Relaxed structures from a DFT study of O at the coincidence interface of Rh(111) with N-terminated TiN(111)

They can include metastable forms and reference structures, such as a clean host or a free molecule. Learned potentials proposed many of the starting structures, and made any amorphous part.

A slab (N52ORh96Ti39), relaxed in r2SCAN with the first 42 atoms held:
188
Lattice="10.7495 0 0 -5.3747 9.3093 0 0 0 32.72" pbc="T T F"
Ti 4.55 0.288 12.48
Ti 7.422 0.958 12.477
Ti -0.469 1.658 12.48
Ti 2.421 2.4 12.529
Ti 5.373 3.112 12.477
Ti 8.263 3.81 12.477
Ti 0.378 4.551 12.488
Ti 3.299 5.223 12.488
Ti 6.228 5.936 12.48
Ti -1.627 6.724 12.529
Ti 1.257 7.416 12.488
Ti 4.141 8.067 12.529
Ti -3.73 8.833 12.622
N 0.759 2.892 13.415
N 3.698 3.566 13.418
N -1.256 5.034 13.418
N 1.645 5.73 13.367
N 4.545 6.382 13.415
N -0.37 7.916 13.415
N 2.493 8.59 13.418
N 2.907 0.768 13.537
N 5.789 1.435 13.547
N 8.667 2.158 13.547
N 6.601 4.289 13.547
N -3.284 7.118 13.537
N 5.31 9.304 13.537
Rh 4.339 1.011 15.246
Rh 9.76 1.114 15.246
Rh 6.96 5.757 15.246
Rh 1.761 1.071 15.317
Rh 6.95 1.084 15.296
Rh 8.39 3.339 15.296
Rh 0.394 3.373 15.324
Rh 3.078 3.438 15.32
Rh 5.717 3.459 15.296
Rh -1.057 5.635 15.32
Rh 1.645 5.73 15.347
Rh 4.311 5.826 15.324
Rh -2.448 7.959 15.317
Rh 0.228 7.992 15.324
Rh 2.913 8.118 15.32
Rh 5.621 8.16 15.317
N 10.744 -0.001 6.518
N 2.882 0.715 6.518
N 5.776 1.432 6.506
N 8.675 2.147 6.506
N 0.817 2.861 6.508
N 3.71 3.578 6.507
N 6.606 4.3 6.506
N -1.251 5.016 6.507
N 1.645 5.73 6.5
N 4.543 6.447 6.508
N -3.317 7.166 6.518
N -0.426 7.881 6.507
N 2.475 8.595 6.506
Ti 9.091 0.479 7.276
Ti 1.231 1.195 7.286
Ti 4.124 1.907 7.276
Ti 7.019 2.627 7.264
Ti -0.836 3.346 7.268
Ti 2.056 4.058 7.265
Ti 4.949 4.774 7.268
Ti -2.906 5.494 7.276
Ti -0.009 6.209 7.265
Ti 2.886 6.922 7.265
Ti 5.779 7.639 7.285
Ti -2.076 8.355 7.285
Ti 0.82 9.07 7.268
N 4.533 0.24 8.817
N 7.434 0.955 8.805
N -0.42 1.667 8.817
N 2.467 2.384 8.817
N 5.364 3.104 8.804
N 8.26 3.822 8.804
N 0.406 4.534 8.805
N 3.3 5.255 8.805
N 6.195 5.973 8.817
N -1.664 6.691 8.816
N 1.229 7.401 8.805
N 4.132 8.115 8.816
N -3.73 8.833 8.833
Ti 5.792 1.431 9.93
Ti 8.669 2.161 9.93
Ti 0.806 2.869 9.93
Ti 3.71 3.557 9.934
Ti 6.597 4.288 9.93
Ti -1.271 5.028 9.934
Ti 1.644 5.73 9.909
Ti 4.542 6.435 9.93
Ti -0.414 7.886 9.93
Ti 2.494 8.605 9.934
Ti 10.748 0 9.969
Ti 2.88 0.711 9.969
Ti -3.319 7.17 9.968
N -0.843 3.338 11.145
N 2.057 4.056 11.124
N 4.96 4.772 11.145
N -0.011 6.211 11.125
N 2.889 6.924 11.124
N 0.817 9.08 11.145
N 9.083 0.484 11.16
N 1.233 1.186 11.186
N 4.132 1.912 11.16
N 7.019 2.627 11.159
N -2.906 5.485 11.16
N 5.786 7.645 11.185
N -2.084 8.358 11.185
Rh 0.306 0.335 17.486
Rh 3.021 0.279 17.486
Rh 5.678 0.287 17.49
Rh 8.35 0.323 17.491
Rh -1.029 2.631 17.487
Rh 1.683 2.632 17.503
Rh 4.362 2.628 17.487
Rh 7.021 2.625 17.514
Rh -2.397 4.929 17.489
Rh 0.309 4.947 17.507
Rh 2.992 4.962 17.506
Rh 5.667 4.963 17.488
Rh -1.055 7.247 17.504
Rh -3.759 7.266 17.485
Rh 1.638 7.28 17.507
Rh 4.313 7.311 17.505
Rh 0.306 1.846 19.678
Rh 2.991 1.846 19.687
Rh 5.675 1.851 19.681
Rh 8.368 1.852 19.681
Rh -1.042 4.178 19.683
Rh 1.648 4.174 19.694
Rh 4.336 4.178 19.683
Rh 7.021 4.181 19.68
Rh -2.389 6.506 19.689
Rh 0.299 6.505 19.693
Rh 2.995 6.507 19.694
Rh 5.682 6.509 19.679
Rh -3.727 8.831 19.681
Rh -1.048 8.832 19.68
Rh 1.647 8.832 19.685
Rh 4.34 8.834 19.689
Rh 1.649 1.075 21.894
Rh 4.341 1.075 21.885
Rh 7.026 1.076 21.896
Rh 9.71 1.081 21.885
Rh 0.303 3.405 21.886
Rh 2.995 3.4 21.89
Rh 5.679 3.397 21.887
Rh 8.367 3.4 21.889
Rh -1.04 5.729 21.893
Rh 1.649 5.73 21.89
Rh 4.335 5.726 21.89
Rh 7.021 5.722 21.889
Rh -2.377 8.059 21.891
Rh 0.312 8.057 21.884
Rh 2.99 8.059 21.888
Rh 5.674 8.059 21.891
Rh -3.727 7.282 24.035
Rh 0.313 0.291 24.08
Rh 2.985 0.289 24.079
Rh 5.677 0.295 24.059
Rh 8.374 0.297 24.059
Rh -1.036 2.63 24.068
Rh 1.647 2.623 24.063
Rh 4.332 2.624 24.069
Rh 7.023 2.63 24.06
Rh -2.388 4.965 24.08
Rh 0.301 4.956 24.067
Rh 2.994 4.952 24.067
Rh 5.683 4.963 24.078
Rh -1.049 7.28 24.077
Rh 1.651 7.278 24.073
Rh 4.348 7.278 24.079
Rh 0.309 1.853 26.223
Rh 2.994 1.853 26.224
Rh 5.682 1.852 26.216
Rh 8.369 1.851 26.215
Rh 7.026 4.128 26.214
Rh -1.033 4.177 26.225
Rh 1.652 4.176 26.217
Rh 4.337 4.178 26.224
Rh 0.309 6.501 26.223
Rh 2.995 6.503 26.224
Rh 1.651 8.832 26.216
Rh -0.993 8.857 26.212
Rh 4.297 8.859 26.213
Rh -2.346 6.486 26.303
Rh 5.647 6.483 26.305
Rh -3.722 8.872 26.304
O -3.725 7.281 27.471

A slab (N52ORh96Ti39), relaxed in r2SCAN with the first 42 atoms held:
188
Lattice="10.7495 0 0 -5.3747 9.3093 0 0 0 32.72" pbc="T T F"
Ti 4.55 0.288 12.48
Ti 7.422 0.958 12.477
Ti -0.469 1.658 12.48
Ti 2.421 2.4 12.529
Ti 5.373 3.112 12.477
Ti 8.263 3.81 12.477
Ti 0.378 4.551 12.488
Ti 3.299 5.223 12.488
Ti 6.228 5.936 12.48
Ti -1.627 6.724 12.529
Ti 1.257 7.416 12.488
Ti 4.141 8.067 12.529
Ti -3.73 8.833 12.622
N 0.759 2.892 13.415
N 3.698 3.566 13.418
N -1.256 5.034 13.418
N 1.645 5.73 13.367
N 4.545 6.382 13.415
N -0.37 7.916 13.415
N 2.493 8.59 13.418
N 2.907 0.768 13.537
N 5.789 1.435 13.547
N 8.667 2.158 13.547
N 6.601 4.289 13.547
N -3.284 7.118 13.537
N 5.31 9.304 13.537
Rh 4.339 1.011 15.246
Rh 9.76 1.114 15.246
Rh 6.96 5.757 15.246
Rh 1.761 1.071 15.317
Rh 6.95 1.084 15.296
Rh 8.39 3.339 15.296
Rh 0.394 3.373 15.324
Rh 3.078 3.438 15.32
Rh 5.717 3.459 15.296
Rh -1.057 5.635 15.32
Rh 1.645 5.73 15.347
Rh 4.311 5.826 15.324
Rh -2.448 7.959 15.317
Rh 0.228 7.992 15.324
Rh 2.913 8.118 15.32
Rh 5.621 8.16 15.317
N 10.744 -0.001 6.518
N 2.882 0.715 6.518
N 5.777 1.433 6.506
N 8.675 2.148 6.506
N 0.817 2.861 6.507
N 3.711 3.579 6.506
N 6.607 4.301 6.506
N -1.251 5.017 6.506
N 1.645 5.73 6.5
N 4.543 6.448 6.507
N -3.317 7.166 6.517
N -0.426 7.881 6.507
N 2.475 8.595 6.506
Ti 9.091 0.48 7.276
Ti 1.231 1.195 7.285
Ti 4.124 1.907 7.276
Ti 7.019 2.627 7.264
Ti -0.836 3.346 7.268
Ti 2.057 4.058 7.264
Ti 4.949 4.774 7.267
Ti -2.906 5.494 7.276
Ti -0.009 6.209 7.265
Ti 2.887 6.923 7.264
Ti 5.779 7.639 7.285
Ti -2.076 8.356 7.285
Ti 0.82 9.07 7.267
N 4.533 0.24 8.817
N 7.434 0.955 8.805
N -0.42 1.667 8.817
N 2.467 2.384 8.817
N 5.364 3.104 8.805
N 8.26 3.822 8.805
N 0.405 4.534 8.805
N 3.3 5.255 8.805
N 6.195 5.974 8.817
N -1.664 6.691 8.817
N 1.228 7.401 8.805
N 4.132 8.115 8.816
N -3.73 8.833 8.833
Ti 5.792 1.431 9.93
Ti 8.668 2.162 9.93
Ti 0.806 2.869 9.931
Ti 3.71 3.557 9.933
Ti 6.597 4.288 9.93
Ti -1.271 5.027 9.934
Ti 1.644 5.73 9.909
Ti 4.541 6.435 9.929
Ti -0.414 7.887 9.93
Ti 2.494 8.606 9.934
Ti 10.748 0 9.969
Ti 2.879 0.711 9.969
Ti -3.319 7.17 9.968
N -0.843 3.338 11.146
N 2.056 4.056 11.124
N 4.959 4.772 11.145
N -0.011 6.211 11.125
N 2.889 6.924 11.125
N 0.817 9.08 11.146
N 9.083 0.484 11.16
N 1.233 1.186 11.185
N 4.132 1.912 11.16
N 7.019 2.627 11.16
N -2.906 5.486 11.16
N 5.785 7.645 11.185
N -2.084 8.359 11.186
Rh 0.307 0.334 17.487
Rh 3.021 0.28 17.485
Rh 5.677 0.287 17.487
Rh 8.351 0.322 17.489
Rh -1.027 2.631 17.489
Rh 1.682 2.63 17.505
Rh 4.362 2.632 17.49
Rh 7.024 2.625 17.512
Rh -2.397 4.928 17.487
Rh 0.31 4.946 17.508
Rh 2.997 4.96 17.509
Rh 5.664 4.96 17.489
Rh -1.054 7.247 17.502
Rh -3.76 7.264 17.485
Rh 1.64 7.279 17.508
Rh 4.313 7.312 17.504
Rh 0.305 1.844 19.682
Rh 2.99 1.84 19.687
Rh 5.683 1.844 19.679
Rh 8.369 1.849 19.682
Rh -1.041 4.176 19.684
Rh 1.643 4.172 19.694
Rh 4.338 4.176 19.681
Rh 7.028 4.176 19.679
Rh -2.387 6.505 19.686
Rh 0.3 6.507 19.693
Rh 2.992 6.513 19.694
Rh 5.685 6.514 19.678
Rh -3.726 8.831 19.681
Rh -1.044 8.832 19.677
Rh 1.649 8.834 19.684
Rh 4.339 8.836 19.691
Rh 1.653 1.079 21.898
Rh 4.341 1.074 21.886
Rh 7.025 1.079 21.899
Rh 9.713 1.077 21.89
Rh 0.31 3.403 21.895
Rh 3.005 3.404 21.872
Rh 5.673 3.404 21.875
Rh 8.362 3.401 21.898
Rh -1.038 5.726 21.889
Rh 1.653 5.726 21.888
Rh 4.337 5.715 21.87
Rh 7.02 5.726 21.886
Rh -2.381 8.055 21.89
Rh 0.312 8.056 21.886
Rh 2.998 8.053 21.898
Rh 5.678 8.051 21.898
Rh 0.306 0.301 24.061
Rh 2.993 0.299 24.066
Rh 5.683 0.299 24.065
Rh 8.373 0.299 24.064
Rh -1.038 2.624 24.062
Rh 1.636 2.617 24.087
Rh 4.337 2.624 24.061
Rh 7.038 2.616 24.09
Rh 2.995 4.948 24.065
Rh -2.386 4.952 24.065
Rh 0.306 4.952 24.07
Rh 5.677 4.951 24.061
Rh -3.729 7.28 24.066
Rh -1.037 7.281 24.06
Rh 1.655 7.279 24.069
Rh 4.338 7.295 24.087
Rh 2.992 1.848 26.218
Rh 5.691 1.851 26.218
Rh -1.036 4.233 26.217
Rh 1.651 4.17 26.218
Rh 4.341 4.176 26.214
Rh 7.03 4.169 26.218
Rh -2.385 6.499 26.218
Rh 0.314 6.502 26.219
Rh 3.001 6.509 26.217
Rh 5.681 6.508 26.219
Rh -3.672 8.802 26.215
Rh -1.034 8.838 26.218
Rh 1.604 8.803 26.217
Rh 0.335 1.863 26.311
Rh 8.346 1.865 26.318
Rh 4.341 8.805 26.311
O 9.717 1.074 27.506

A slab (N52ORh95Ti39), relaxed in r2SCAN with the first 42 atoms held:
187
Lattice="10.7495 0 0 -5.3747 9.3093 0 0 0 32.72" pbc="T T F"
Ti 4.55 0.288 12.48
Ti 7.422 0.958 12.477
Ti -0.469 1.658 12.48
Ti 2.421 2.4 12.529
Ti 5.373 3.112 12.477
Ti 8.263 3.81 12.477
Ti 0.378 4.551 12.488
Ti 3.299 5.223 12.488
Ti 6.228 5.936 12.48
Ti -1.627 6.724 12.529
Ti 1.257 7.416 12.488
Ti 4.141 8.067 12.529
Ti -3.73 8.833 12.622
N 0.759 2.892 13.415
N 3.698 3.566 13.418
N -1.256 5.034 13.418
N 1.645 5.73 13.367
N 4.545 6.382 13.415
N -0.37 7.916 13.415
N 2.493 8.59 13.418
N 2.907 0.768 13.537
N 5.789 1.435 13.547
N 8.667 2.158 13.547
N 6.601 4.289 13.547
N -3.284 7.118 13.537
N 5.31 9.304 13.537
Rh 4.339 1.011 15.246
Rh 9.76 1.114 15.246
Rh 6.96 5.757 15.246
Rh 1.761 1.071 15.317
Rh 6.95 1.084 15.296
Rh 8.39 3.339 15.296
Rh 0.394 3.373 15.324
Rh 3.078 3.438 15.32
Rh 5.717 3.459 15.296
Rh -1.057 5.635 15.32
Rh 1.645 5.73 15.347
Rh 4.311 5.826 15.324
Rh -2.448 7.959 15.317
Rh 0.228 7.992 15.324
Rh 2.913 8.118 15.32
Rh 5.621 8.16 15.317
N 10.744 -0.001 6.518
N 2.882 0.715 6.518
N 5.777 1.432 6.506
N 8.676 2.148 6.506
N 0.817 2.861 6.507
N 3.711 3.579 6.506
N 6.607 4.301 6.506
N -1.251 5.017 6.507
N 1.645 5.73 6.5
N 4.543 6.448 6.507
N -3.317 7.166 6.518
N -0.426 7.881 6.507
N 2.475 8.595 6.507
Ti 9.091 0.479 7.276
Ti 1.231 1.195 7.286
Ti 4.124 1.907 7.276
Ti 7.02 2.627 7.264
Ti -0.835 3.346 7.268
Ti 2.057 4.058 7.265
Ti 4.949 4.774 7.268
Ti -2.906 5.494 7.276
Ti -0.009 6.209 7.265
Ti 2.887 6.923 7.264
Ti 5.779 7.639 7.285
Ti -2.076 8.356 7.286
Ti 0.82 9.07 7.268
N 4.533 0.24 8.817
N 7.434 0.955 8.804
N -0.419 1.667 8.817
N 2.467 2.384 8.816
N 5.364 3.104 8.804
N 8.26 3.822 8.804
N 0.406 4.534 8.805
N 3.3 5.255 8.805
N 6.195 5.974 8.817
N -1.664 6.691 8.816
N 1.229 7.401 8.805
N 4.132 8.115 8.817
N -3.73 8.833 8.833
Ti 5.792 1.431 9.93
Ti 8.669 2.162 9.93
Ti 0.806 2.869 9.93
Ti 3.71 3.557 9.933
Ti 6.598 4.288 9.93
Ti -1.27 5.028 9.934
Ti 1.644 5.73 9.909
Ti 4.542 6.435 9.929
Ti -0.414 7.887 9.93
Ti 2.494 8.605 9.933
Ti 10.748 0 9.968
Ti 2.88 0.711 9.968
Ti -3.319 7.17 9.969
N -0.842 3.338 11.145
N 2.056 4.056 11.124
N 4.96 4.772 11.145
N -0.011 6.211 11.125
N 2.889 6.924 11.124
N 0.817 9.08 11.145
N 9.083 0.484 11.16
N 1.233 1.186 11.186
N 4.132 1.912 11.16
N 7.019 2.627 11.16
N -2.906 5.486 11.16
N 5.786 7.645 11.185
N -2.084 8.358 11.185
Rh 0.302 0.341 17.486
Rh 3.021 0.284 17.486
Rh 5.676 0.288 17.486
Rh 8.347 0.326 17.487
Rh -1.03 2.634 17.489
Rh 1.681 2.634 17.506
Rh 4.359 2.63 17.489
Rh 7.019 2.627 17.51
Rh -2.397 4.927 17.488
Rh 0.308 4.948 17.51
Rh 2.99 4.964 17.51
Rh 5.663 4.961 17.488
Rh -1.052 7.249 17.505
Rh -3.762 7.267 17.483
Rh 1.637 7.282 17.508
Rh 4.306 7.314 17.504
Rh 0.303 1.848 19.686
Rh 2.988 1.849 19.695
Rh 5.675 1.852 19.678
Rh 8.363 1.854 19.68
Rh -1.045 4.181 19.691
Rh 1.644 4.177 19.698
Rh 4.333 4.18 19.69
Rh 7.018 4.183 19.677
Rh -2.396 6.51 19.677
Rh 0.296 6.508 19.701
Rh 2.991 6.51 19.701
Rh 5.681 6.514 19.668
Rh -3.731 8.831 19.67
Rh -1.05 8.835 19.676
Rh 1.644 8.839 19.683
Rh 4.335 8.838 19.686
Rh 1.644 1.083 21.896
Rh 4.334 1.077 21.888
Rh 7.021 1.08 21.887
Rh 9.708 1.083 21.888
Rh 0.298 3.408 21.884
Rh 2.991 3.403 21.887
Rh 5.675 3.402 21.89
Rh 8.361 3.407 21.892
Rh -1.043 5.731 21.896
Rh 1.643 5.735 21.887
Rh 4.327 5.728 21.892
Rh 7.016 5.729 21.887
Rh -2.384 8.062 21.889
Rh 0.304 8.059 21.887
Rh 2.987 8.062 21.89
Rh 5.671 8.061 21.888
Rh 0.3 0.301 24.055
Rh 2.988 0.299 24.055
Rh 5.68 0.305 24.066
Rh 8.361 0.306 24.067
Rh -1.056 2.625 24.089
Rh 1.642 2.595 24.121
Rh 4.343 2.62 24.09
Rh 7.018 2.626 24.069
Rh -2.394 4.963 24.056
Rh 0.268 4.978 24.129
Rh 3.017 4.974 24.121
Rh 5.675 4.958 24.054
Rh -3.733 7.286 24.053
Rh -1.048 7.29 24.055
Rh 1.644 7.301 24.093
Rh 4.334 7.287 24.054
O 1.645 4.182 25.359
Rh 0.244 1.775 26.231
Rh 3.046 1.773 26.232
Rh 5.688 1.85 26.243
Rh 8.352 1.85 26.242
Rh -1.142 4.175 26.234
Rh 4.431 4.173 26.231
Rh 7.019 4.187 26.228
Rh -2.39 6.512 26.215
Rh 5.678 6.509 26.214
Rh 0.259 6.601 26.232
Rh 3.031 6.599 26.231
Rh -3.73 8.835 26.215
Rh -1.047 8.835 26.227
Rh 4.337 8.835 26.226
Rh 1.644 8.851 26.243

A slab (N52ORh96Ti39), relaxed in r2SCAN with the first 42 atoms held:
188
Lattice="10.7495 0 0 -5.3747 9.3093 0 0 0 32.72" pbc="T T F"
Ti 4.55 0.288 12.48
Ti 7.422 0.958 12.477
Ti -0.469 1.658 12.48
Ti 2.421 2.4 12.529
Ti 5.373 3.112 12.477
Ti 8.263 3.81 12.477
Ti 0.378 4.551 12.488
Ti 3.299 5.223 12.488
Ti 6.228 5.936 12.48
Ti -1.627 6.724 12.529
Ti 1.257 7.416 12.488
Ti 4.141 8.067 12.529
Ti -3.73 8.833 12.622
N 0.759 2.892 13.415
N 3.698 3.566 13.418
N -1.256 5.034 13.418
N 1.645 5.73 13.367
N 4.545 6.382 13.415
N -0.37 7.916 13.415
N 2.493 8.59 13.418
N 2.907 0.768 13.537
N 5.789 1.435 13.547
N 8.667 2.158 13.547
N 6.601 4.289 13.547
N -3.284 7.118 13.537
N 5.31 9.304 13.537
Rh 4.339 1.011 15.246
Rh 9.76 1.114 15.246
Rh 6.96 5.757 15.246
Rh 1.761 1.071 15.317
Rh 6.95 1.084 15.296
Rh 8.39 3.339 15.296
Rh 0.394 3.373 15.324
Rh 3.078 3.438 15.32
Rh 5.717 3.459 15.296
Rh -1.057 5.635 15.32
Rh 1.645 5.73 15.347
Rh 4.311 5.826 15.324
Rh -2.448 7.959 15.317
Rh 0.228 7.992 15.324
Rh 2.913 8.118 15.32
Rh 5.621 8.16 15.317
O 4.721 5.74 5.384
N 4.509 6.59 6.383
N -0.002 0.02 6.527
N 2.879 0.713 6.523
N 5.772 1.439 6.511
N 8.679 2.15 6.514
N 0.812 2.872 6.511
N 3.658 3.538 6.503
N 6.67 4.285 6.504
N -1.249 5.023 6.51
N 1.655 5.755 6.511
N -3.338 7.177 6.528
N -0.431 7.883 6.506
N 2.462 8.614 6.514
Ti 4.946 4.782 7.066
Ti 9.09 0.491 7.292
Ti 1.233 1.216 7.295
Ti 4.119 1.901 7.291
Ti 7.025 2.62 7.281
Ti -0.837 3.353 7.277
Ti 2.049 4.06 7.284
Ti -2.9 5.493 7.294
Ti -0.019 6.217 7.271
Ti 2.811 6.959 7.323
Ti 5.832 7.705 7.347
Ti -2.072 8.362 7.291
Ti 0.807 9.085 7.274
N 4.531 0.236 8.817
N 7.436 0.955 8.81
N -0.421 1.67 8.822
N 2.459 2.385 8.818
N 5.365 3.094 8.802
N 8.264 3.826 8.806
N 0.401 4.537 8.811
N 3.302 5.261 8.785
N 6.191 5.977 8.799
N -1.659 6.694 8.819
N 1.226 7.401 8.803
N 4.133 8.104 8.799
N -3.729 8.832 8.831
Ti 5.788 1.436 9.93
Ti 8.666 2.164 9.932
Ti 0.805 2.871 9.934
Ti 3.716 3.566 9.916
Ti 6.586 4.296 9.91
Ti -1.273 5.029 9.94
Ti 1.643 5.727 9.92
Ti 4.54 6.426 9.899
Ti -0.406 7.886 9.931
Ti 10.743 0.002 9.99
Ti 2.872 0.71 9.974
Ti -3.317 7.172 9.979
Ti 2.497 8.611 9.953
N -0.844 3.339 11.149
N 2.058 4.056 11.124
N 4.959 4.772 11.137
N -0.012 6.212 11.129
N 2.89 6.923 11.123
N 0.816 9.081 11.149
N 9.081 0.484 11.165
N 1.233 1.189 11.19
N 4.133 1.914 11.157
N 7.017 2.629 11.157
N -2.909 5.485 11.159
N 5.786 7.645 11.185
N -2.086 8.36 11.189
Rh 0.304 0.336 17.485
Rh 3.019 0.28 17.485
Rh 5.675 0.287 17.487
Rh 8.349 0.323 17.488
Rh -1.03 2.632 17.487
Rh 1.682 2.632 17.504
Rh 4.36 2.629 17.488
Rh 7.02 2.627 17.511
Rh -2.398 4.929 17.487
Rh 0.308 4.948 17.508
Rh 2.991 4.963 17.508
Rh 5.665 4.963 17.487
Rh -1.056 7.248 17.504
Rh -3.761 7.266 17.485
Rh 1.637 7.281 17.508
Rh 4.31 7.312 17.504
Rh 0.302 1.847 19.678
Rh 2.99 1.847 19.688
Rh 5.675 1.851 19.679
Rh 8.364 1.852 19.679
Rh -1.046 4.178 19.683
Rh 1.645 4.175 19.694
Rh 4.334 4.178 19.683
Rh 7.019 4.179 19.678
Rh -2.391 6.507 19.688
Rh 0.297 6.508 19.694
Rh 2.991 6.509 19.694
Rh 5.679 6.51 19.678
Rh -3.73 8.833 19.68
Rh -1.048 8.835 19.678
Rh 1.645 8.836 19.683
Rh 4.335 8.837 19.688
Rh 1.646 1.077 21.891
Rh 4.335 1.074 21.888
Rh 7.022 1.078 21.891
Rh 9.708 1.08 21.888
Rh 0.3 3.407 21.887
Rh 2.99 3.402 21.89
Rh 5.677 3.401 21.891
Rh 8.362 3.405 21.891
Rh -1.044 5.731 21.89
Rh 1.645 5.731 21.89
Rh 4.331 5.728 21.887
Rh 7.017 5.73 21.888
Rh -2.385 8.058 21.891
Rh 0.305 8.058 21.887
Rh 2.99 8.06 21.891
Rh 5.675 8.058 21.89
Rh 0.301 0.302 24.068
Rh 2.988 0.299 24.068
Rh 5.676 0.299 24.068
Rh 8.365 0.301 24.069
Rh -1.044 2.63 24.068
Rh 1.642 2.628 24.067
Rh 4.33 2.625 24.069
Rh 7.018 2.628 24.07
Rh -2.39 4.957 24.069
Rh 0.298 4.957 24.072
Rh 2.987 4.953 24.072
Rh 5.673 4.955 24.068
Rh -3.733 7.283 24.068
Rh -1.044 7.284 24.067
Rh 1.645 7.283 24.073
Rh 4.332 7.282 24.068
Rh 0.303 1.852 26.221
Rh 2.992 1.851 26.221
Rh 5.679 1.853 26.223
Rh 8.364 1.853 26.223
Rh -1.041 4.179 26.223
Rh 1.647 4.178 26.221
Rh 4.335 4.179 26.223
Rh 7.022 4.178 26.223
Rh -2.385 6.506 26.221
Rh 0.303 6.507 26.222
Rh 2.991 6.507 26.222
Rh 5.678 6.506 26.221
Rh -3.728 8.834 26.221
Rh -1.04 8.835 26.221
Rh 1.647 8.835 26.223
Rh 4.334 8.836 26.222
